Relaxed structures: Fm-3m SrCl2(111) on Pm-3m BaSnO3(100)

5 cells of SrCl2(111) on 6 of BaSnO3(100), with [1-21] along [010]; the film is strained by +0.5% and −3.3% in the plane and +2.0% along its normal. The learned potential PET-MAD placed the film on the substrate, for up to three pairs of terminations. DFT then relaxed up to 6 Å on each side of the interface, with the rest of the substrate held and the rest of the film rigid, and the same atoms of each slab alone.

The interface (30 Ba, 50 Cl, 90 O, 30 Sn and 25 Sr atoms), relaxed in r2SCAN+rVV10:
225
Lattice="-8.2465 0 0 -4.1233 -12.3698 0 0 0 53.76" pbc="T T F"
O -10.311 -10.31 7.147
O -6.188 -10.31 7.147
O -6.188 -6.186 7.147
O -2.065 -6.186 7.147
O -6.188 -2.063 7.147
O -2.065 -2.063 7.147
Ba -8.245 -8.248 7.271
Ba -4.122 -8.248 7.271
Ba -8.245 -4.125 7.271
Ba -4.122 -4.125 7.271
Ba -8.245 -0.001 7.271
Ba -4.122 -0.001 7.271
Sn -10.309 -10.31 9.186
O -8.246 -10.31 9.208
Sn -6.186 -10.31 9.186
O -4.123 -10.31 9.208
O -10.308 -8.248 9.208
O -6.184 -8.248 9.208
O -8.246 -6.187 9.208
Sn -6.186 -6.187 9.186
O -4.123 -6.187 9.208
Sn -2.063 -6.187 9.186
O -6.184 -4.125 9.208
O -2.061 -4.125 9.208
O -8.246 -2.063 9.208
Sn -6.186 -2.064 9.186
O -4.123 -2.063 9.208
Sn -2.063 -2.064 9.186
O -6.184 -0.002 9.208
O -2.061 -0.002 9.208
O -10.309 -10.308 11.257
O -6.186 -10.308 11.257
Ba -8.249 -8.249 11.286
Ba -4.126 -8.249 11.286
O -6.186 -6.185 11.257
O -2.063 -6.185 11.257
Ba -8.249 -4.126 11.286
Ba -4.126 -4.126 11.286
O -6.186 -2.061 11.257
O -2.063 -2.061 11.257
Ba -4.126 -0.003 11.286
Ba -0.003 -0.003 11.286
Sn -10.308 -10.308 13.32
O -8.246 -10.308 13.32
Sn -6.185 -10.308 13.32
O -4.123 -10.308 13.32
O -10.308 -8.246 13.32
O -6.185 -8.246 13.32
O -8.246 -6.185 13.32
Sn -6.185 -6.185 13.32
O -4.123 -6.185 13.32
Sn -2.062 -6.185 13.32
O -6.185 -4.123 13.32
O -2.062 -4.123 13.32
O -8.246 -2.062 13.32
Sn -6.185 -2.062 13.32
O -4.123 -2.062 13.32
Sn -2.062 -2.062 13.32
O -6.185 0 13.32
O -2.062 0 13.32
O -10.308 -10.308 15.382
O -6.185 -10.308 15.382
Ba -8.246 -8.246 15.382
Ba -4.123 -8.246 15.382
O -6.185 -6.185 15.382
O -2.062 -6.185 15.382
Ba -8.246 -4.123 15.382
Ba -4.123 -4.123 15.382
O -6.185 -2.062 15.382
O -2.062 -2.062 15.382
Ba -4.123 0 15.382
Ba 0 0 15.382
Sn -10.308 -10.308 17.444
O -8.246 -10.308 17.444
Sn -6.185 -10.308 17.444
O -4.123 -10.308 17.444
O -10.308 -8.246 17.444
O -6.185 -8.246 17.444
O -8.246 -6.185 17.444
Sn -6.185 -6.185 17.444
O -4.123 -6.185 17.444
Sn -2.062 -6.185 17.444
O -6.185 -4.123 17.444
O -2.062 -4.123 17.444
O -8.246 -2.062 17.444
Sn -6.185 -2.062 17.444
O -4.123 -2.062 17.444
Sn -2.062 -2.062 17.444
O -6.185 0 17.444
O -2.062 0 17.444
O -10.308 -10.308 19.505
O -6.185 -10.308 19.505
Ba -8.246 -8.246 19.505
Ba -4.123 -8.246 19.505
O -6.185 -6.185 19.505
O -2.062 -6.185 19.505
Ba -8.246 -4.123 19.505
Ba -4.123 -4.123 19.505
O -6.185 -2.062 19.505
O -2.062 -2.062 19.505
Ba -4.123 0 19.505
Ba 0 0 19.505
O -10.322 -12.368 21.54
O -8.241 -10.327 21.518
O -10.312 -8.245 21.548
O -6.189 -8.248 21.548
O -4.118 -6.166 21.517
O -6.199 -4.125 21.539
Sn -6.183 -2.062 21.546
O -4.111 -2.062 21.515
Sn -10.303 -10.306 21.559
Sn -6.193 -10.3 21.57
O -4.13 -10.297 21.626
O -8.253 -6.196 21.626
Sn -6.179 -6.187 21.559
Sn -2.07 -6.193 21.57
O -2.051 -4.124 21.567
O -8.256 -2.062 21.619
Sn -2.065 -2.062 21.569
O -2.051 0.001 21.566
Ba -8.229 -12.357 23.599
O -10.17 -10.276 23.599
O -6.046 -6.216 23.598
Ba -4.106 -4.136 23.599
O -6.017 -2.062 23.562
Ba -4.161 -12.367 23.663
O -6.308 -10.311 23.66
Ba -4.129 -8.275 23.68
Ba -8.253 -8.218 23.68
O -2.185 -6.182 23.661
Ba -8.285 -4.125 23.663
O -2.199 -2.061 23.681
O -6.153 -4.106 25.336
O -6.153 -0.017 25.336
Sn -10.306 -10.351 25.617
O -4.113 -10.364 25.583
O -10.341 -8.285 25.557
O -6.217 -8.207 25.553
O -8.236 -6.128 25.583
Sn -6.183 -6.142 25.616
O -8.221 -2.062 25.557
Sn -6.179 -2.062 25.557
O -6.237 -12.359 25.678
Sn -6.205 -10.282 25.708
Sn -2.082 -6.21 25.709
O -2.113 -4.133 25.679
Sn -2.08 -2.061 25.729
O -8.287 -10.185 26.15
O -4.165 -6.305 26.153
O -4.216 -2.06 26.257
Cl -10.118 -11.89 28.218
Cl -5.753 -9.662 28.189
Cl -9.876 -6.819 28.191
Cl -5.993 -4.587 28.221
Cl -1.593 -2.056 28.241
Sr -8.561 -9.538 28.876
Sr -4.437 -6.942 28.877
Sr -4.447 -2.056 28.868
Sr -4.447 -11.95 29.358
Sr -8.569 -4.53 29.358
Cl -7.27 -12.002 30.123
Cl -11.315 -9.356 30.106
Cl -7.191 -7.124 30.105
Cl -3.145 -4.479 30.124
Cl -7.174 -2.054 30.207
Cl -8.518 -9.504 32.122
Cl -4.395 -6.977 32.123
Cl -4.388 -11.932 32.214
Cl -8.51 -4.548 32.214
Cl -4.383 -2.055 32.159
Sr -7.149 -11.951 33.205
Sr -11.273 -9.477 33.205
Sr -7.149 -7.003 33.205
Sr -3.026 -4.529 33.205
Sr -7.149 -2.055 33.205
Cl -9.919 -11.951 34.249
Cl -5.796 -9.477 34.249
Cl -9.919 -7.003 34.249
Cl -5.796 -4.529 34.249
Cl -1.673 -2.055 34.249
Cl -7.129 -11.951 36.259
Cl -11.252 -9.477 36.259
Cl -7.129 -7.003 36.259
Cl -3.006 -4.529 36.259
Cl -7.129 -2.055 36.259
Sr -9.898 -11.951 37.305
Sr -5.775 -9.477 37.305
Sr -9.898 -7.003 37.305
Sr -5.775 -4.529 37.305
Sr -1.652 -2.055 37.305
Cl -4.421 -11.951 38.349
Cl -8.545 -9.477 38.349
Cl -4.421 -7.003 38.349
Cl -8.545 -4.529 38.349
Cl -4.421 -2.055 38.349
Cl -9.878 -11.951 40.359
Cl -5.755 -9.477 40.359
Cl -9.878 -7.003 40.359
Cl -5.755 -4.529 40.359
Cl -1.631 -2.055 40.359
Sr -4.401 -11.951 41.404
Sr -8.524 -9.477 41.404
Sr -4.401 -7.003 41.404
Sr -8.524 -4.529 41.404
Sr -4.4 -2.055 41.404
Cl -7.162 -11.953 42.444
Cl -11.285 -9.479 42.444
Cl -7.162 -7.005 42.444
Cl -3.039 -4.531 42.444
Cl -7.162 -2.057 42.444
Cl -4.334 -11.945 44.436
Cl -8.457 -9.471 44.436
Cl -4.334 -6.997 44.436
Cl -8.457 -4.523 44.436
Cl -4.334 -2.049 44.436
Sr -7.1 -11.948 45.478
Sr -11.223 -9.474 45.478
Sr -7.1 -7 45.478
Sr -2.977 -4.526 45.478
Sr -7.1 -2.052 45.478
Cl -9.846 -11.943 46.624
Cl -5.723 -9.469 46.624
Cl -9.846 -6.995 46.624
Cl -5.723 -4.521 46.624
Cl -1.6 -2.047 46.624

The strained slab of Fm-3m SrCl2(111) alone (50 Cl and 25 Sr atoms), relaxed in r2SCAN+rVV10:
75
Lattice="-8.2465 0 0 -4.1233 -12.3698 0 0 0 32" pbc="T T F"
Cl -9.937 -11.952 6.68
Cl -5.814 -9.478 6.68
Cl -9.937 -7.004 6.68
Cl -5.814 -4.53 6.68
Cl -1.691 -2.056 6.68
Sr -4.443 -11.951 7.828
Sr -8.566 -9.477 7.828
Sr -4.443 -7.003 7.828
Sr -8.566 -4.529 7.828
Sr -4.443 -2.055 7.828
Cl -7.208 -11.951 8.868
Cl -11.331 -9.477 8.868
Cl -7.208 -7.003 8.868
Cl -3.085 -4.53 8.868
Cl -7.208 -2.056 8.868
Cl -4.384 -11.951 10.861
Cl -8.507 -9.477 10.861
Cl -4.384 -7.003 10.861
Cl -8.507 -4.529 10.861
Cl -4.384 -2.055 10.861
Sr -7.144 -11.951 11.901
Sr -11.267 -9.477 11.901
Sr -7.144 -7.003 11.901
Sr -3.02 -4.529 11.901
Sr -7.144 -2.055 11.901
Cl -9.913 -11.952 12.945
Cl -5.79 -9.478 12.945
Cl -9.913 -7.004 12.945
Cl -5.79 -4.53 12.945
Cl -1.667 -2.056 12.945
Cl -7.123 -11.952 14.955
Cl -11.247 -9.478 14.955
Cl -7.123 -7.004 14.955
Cl -3 -4.53 14.955
Cl -7.123 -2.056 14.955
Sr -9.893 -11.951 16
Sr -5.769 -9.477 16
Sr -9.893 -7.003 16
Sr -5.769 -4.529 16
Sr -1.646 -2.055 16
Cl -4.416 -11.952 17.045
Cl -8.539 -9.478 17.045
Cl -4.416 -7.004 17.045
Cl -8.539 -4.53 17.045
Cl -4.416 -2.056 17.045
Cl -9.872 -11.952 19.055
Cl -5.749 -9.478 19.055
Cl -9.872 -7.004 19.055
Cl -5.749 -4.53 19.055
Cl -1.626 -2.056 19.055
Sr -4.395 -11.951 20.1
Sr -8.518 -9.477 20.1
Sr -4.395 -7.003 20.1
Sr -8.518 -4.529 20.1
Sr -4.395 -2.055 20.1
Cl -7.156 -11.953 21.14
Cl -11.28 -9.479 21.14
Cl -7.156 -7.005 21.14
Cl -3.033 -4.531 21.14
Cl -7.156 -2.057 21.14
Cl -4.328 -11.945 23.132
Cl -8.451 -9.472 23.132
Cl -4.328 -6.998 23.132
Cl -8.451 -4.524 23.132
Cl -4.328 -2.05 23.132
Sr -7.094 -11.948 24.174
Sr -11.217 -9.474 24.174
Sr -7.094 -7 24.174
Sr -2.971 -4.526 24.174
Sr -7.094 -2.052 24.174
Cl -9.841 -11.943 25.32
Cl -5.717 -9.469 25.32
Cl -9.841 -6.995 25.32
Cl -5.717 -4.521 25.32
Cl -1.594 -2.047 25.32

The interface (30 Ba, 50 Cl, 90 O, 30 Sn and 25 Sr atoms), relaxed in r2SCAN+rVV10:
225
Lattice="-8.2465 0 0 -4.1233 -12.3698 0 0 0 53.76" pbc="T T F"
Sn -10.31 -10.309 6.885
O -8.248 -10.311 6.866
Sn -6.187 -10.309 6.885
O -4.124 -10.311 6.866
O -10.306 -8.248 6.866
O -6.182 -8.248 6.866
O -8.248 -6.188 6.866
Sn -6.187 -6.186 6.885
O -4.124 -6.188 6.866
Sn -2.063 -6.186 6.885
O -6.182 -4.125 6.866
O -2.059 -4.125 6.866
O -8.248 -2.064 6.866
Sn -6.187 -2.063 6.885
O -4.124 -2.064 6.866
Sn -2.063 -2.063 6.885
O -6.182 -0.002 6.866
O -2.059 -0.002 6.866
O -10.308 -10.309 8.911
O -6.185 -10.309 8.911
Ba -8.248 -8.25 8.857
Ba -4.125 -8.25 8.857
O -6.185 -6.186 8.911
O -2.062 -6.186 8.911
Ba -8.248 -4.127 8.857
Ba -4.125 -4.127 8.857
O -6.185 -2.063 8.911
O -2.062 -2.063 8.911
Ba -4.125 -0.003 8.857
Ba -0.002 -0.003 8.857
Sn -10.307 -10.31 10.973
O -8.246 -10.309 10.967
Sn -6.184 -10.31 10.973
O -4.122 -10.309 10.967
O -10.306 -8.248 10.968
O -6.183 -8.248 10.968
Sn -10.307 -6.187 10.973
O -8.246 -6.185 10.967
Sn -6.184 -6.187 10.973
O -4.122 -6.185 10.967
O -6.183 -4.125 10.968
O -2.059 -4.125 10.968
O -8.246 -2.062 10.967
Sn -6.184 -2.063 10.973
O -4.122 -2.062 10.967
Sn -2.061 -2.063 10.973
O -6.183 -0.002 10.968
O -2.059 -0.002 10.968
O -10.308 -10.308 13.028
O -6.185 -10.308 13.028
Ba -8.246 -8.246 13.028
Ba -4.123 -8.246 13.028
O -6.185 -6.185 13.028
O -2.062 -6.185 13.028
Ba -8.246 -4.123 13.028
Ba -4.123 -4.123 13.028
O -6.185 -2.062 13.028
O -2.062 -2.062 13.028
Ba -4.123 0 13.028
Ba 0 0 13.028
Sn -10.308 -10.308 15.089
O -8.246 -10.308 15.089
Sn -6.185 -10.308 15.089
O -4.123 -10.308 15.089
O -10.308 -8.246 15.089
O -6.185 -8.246 15.089
O -8.246 -6.185 15.089
Sn -6.185 -6.185 15.089
O -4.123 -6.185 15.089
Sn -2.062 -6.185 15.089
O -6.185 -4.123 15.089
O -2.062 -4.123 15.089
O -8.246 -2.062 15.089
Sn -6.185 -2.062 15.089
O -4.123 -2.062 15.089
Sn -2.062 -2.062 15.089
O -6.185 0 15.089
O -2.062 0 15.089
O -10.308 -10.308 17.151
O -6.185 -10.308 17.151
Ba -8.246 -8.246 17.151
Ba -4.123 -8.246 17.151
O -6.185 -6.185 17.151
O -2.062 -6.185 17.151
Ba -8.246 -4.123 17.151
Ba -4.123 -4.123 17.151
O -6.185 -2.062 17.151
O -2.062 -2.062 17.151
Ba -4.123 0 17.151
Ba 0 0 17.151
Sn -10.308 -10.308 19.212
O -8.246 -10.308 19.212
Sn -6.185 -10.308 19.212
O -4.123 -10.308 19.212
O -10.308 -8.246 19.212
O -6.185 -8.246 19.212
O -8.246 -6.185 19.212
Sn -6.185 -6.185 19.212
O -4.123 -6.185 19.212
Sn -2.062 -6.185 19.212
O -6.185 -4.123 19.212
O -2.062 -4.123 19.212
O -8.246 -2.062 19.212
Sn -6.185 -2.062 19.212
O -4.123 -2.062 19.212
Sn -2.062 -2.062 19.212
O -6.185 0 19.212
O -2.062 0 19.212
Ba -4.119 -8.246 21.244
Ba -8.25 -4.122 21.25
Ba -4.121 -4.123 21.246
Ba -8.245 -0.001 21.246
Ba -4.126 -0.001 21.25
O -10.297 -10.305 21.279
O -6.196 -10.311 21.268
Ba -8.252 -8.246 21.25
O -10.296 -6.188 21.279
O -6.196 -6.182 21.268
O -6.185 -2.056 21.274
O -2.062 -2.067 21.274
O -6.2 -12.363 23.302
O -8.255 -10.309 23.348
Sn -6.186 -10.303 23.337
O -4.115 -10.304 23.285
O -6.208 -8.246 23.282
O -8.255 -6.184 23.349
Sn -6.185 -6.189 23.336
O -4.115 -6.188 23.285
O -6.201 -4.13 23.302
O -2.054 -4.118 23.338
O -8.248 -2.054 23.315
O -4.124 -2.07 23.314
O -6.178 -0.005 23.337
Sn -10.31 -10.312 23.366
O -10.29 -8.247 23.358
Sn -2.063 -6.181 23.366
Sn -6.187 -2.07 23.352
Sn -2.064 -2.053 23.353
Ba -4.138 -8.246 25.209
Ba -4.137 -4.12 25.223
Ba -0.014 -0.003 25.224
Ba -8.251 -12.361 25.253
Ba -8.244 -8.246 25.265
Ba -8.251 -4.132 25.254
O -10.326 -10.335 25.431
O -6.155 -10.278 25.365
O -6.154 -6.213 25.364
O -2.08 -6.16 25.432
O -6.181 -2.112 25.396
O -2.058 -2.011 25.397
Cl -7.796 -10.746 28.225
Cl -7.796 -5.771 28.222
Cl -3.711 -8.259 28.342
Cl -3.692 -3.319 28.306
Cl -7.815 -0.828 28.304
Sr -10.542 -10.72 29.215
Sr -2.296 -5.797 29.211
Sr -6.425 -3.293 29.342
Sr -2.301 -0.854 29.34
Sr -6.43 -8.259 29.393
Cl -9.192 -8.258 30.326
Cl -9.194 -3.325 30.347
Cl -5.071 -0.822 30.348
Cl -5.079 -10.738 30.365
Cl -5.079 -5.78 30.364
Cl -10.487 -10.725 32.315
Cl -2.241 -5.791 32.314
Cl -6.366 -3.302 32.345
Cl -2.243 -0.845 32.344
Cl -6.37 -8.258 32.36
Sr -5.003 -10.732 33.373
Sr -9.127 -8.258 33.373
Sr -5.003 -5.784 33.373
Sr -9.127 -3.31 33.373
Sr -5.004 -0.836 33.373
Cl -7.773 -10.733 34.417
Cl -3.65 -8.259 34.417
Cl -7.773 -5.785 34.417
Cl -3.65 -3.311 34.417
Cl -7.773 -0.837 34.417
Cl -4.983 -10.733 36.427
Cl -9.107 -8.259 36.427
Cl -4.983 -5.785 36.427
Cl -9.107 -3.311 36.427
Cl -4.983 -0.837 36.427
Sr -7.752 -10.732 37.473
Sr -3.629 -8.258 37.473
Sr -7.752 -5.784 37.473
Sr -3.629 -3.31 37.473
Sr -7.752 -0.836 37.473
Cl -10.522 -10.733 38.517
Cl -6.399 -8.259 38.517
Cl -2.276 -5.785 38.517
Cl -6.399 -3.311 38.517
Cl -2.276 -0.837 38.517
Cl -7.732 -10.733 40.527
Cl -3.609 -8.259 40.527
Cl -7.732 -5.785 40.527
Cl -3.609 -3.311 40.527
Cl -7.732 -0.837 40.527
Sr -10.501 -10.732 41.572
Sr -6.378 -8.258 41.572
Sr -2.255 -5.784 41.572
Sr -6.378 -3.31 41.572
Sr -2.255 -0.836 41.572
Cl -5.016 -10.734 42.612
Cl -9.139 -8.26 42.612
Cl -5.016 -5.786 42.612
Cl -9.139 -3.312 42.612
Cl -5.016 -0.838 42.612
Cl -10.435 -10.727 44.604
Cl -6.311 -8.253 44.604
Cl -2.188 -5.779 44.604
Cl -6.311 -3.305 44.604
Cl -2.188 -0.831 44.604
Sr -4.954 -10.729 45.646
Sr -9.077 -8.255 45.646
Sr -4.954 -5.781 45.646
Sr -9.077 -3.307 45.646
Sr -4.954 -0.833 45.646
Cl -7.7 -10.724 46.792
Cl -3.577 -8.25 46.792
Cl -7.701 -5.776 46.792
Cl -3.577 -3.302 46.792
Cl -7.7 -0.829 46.792
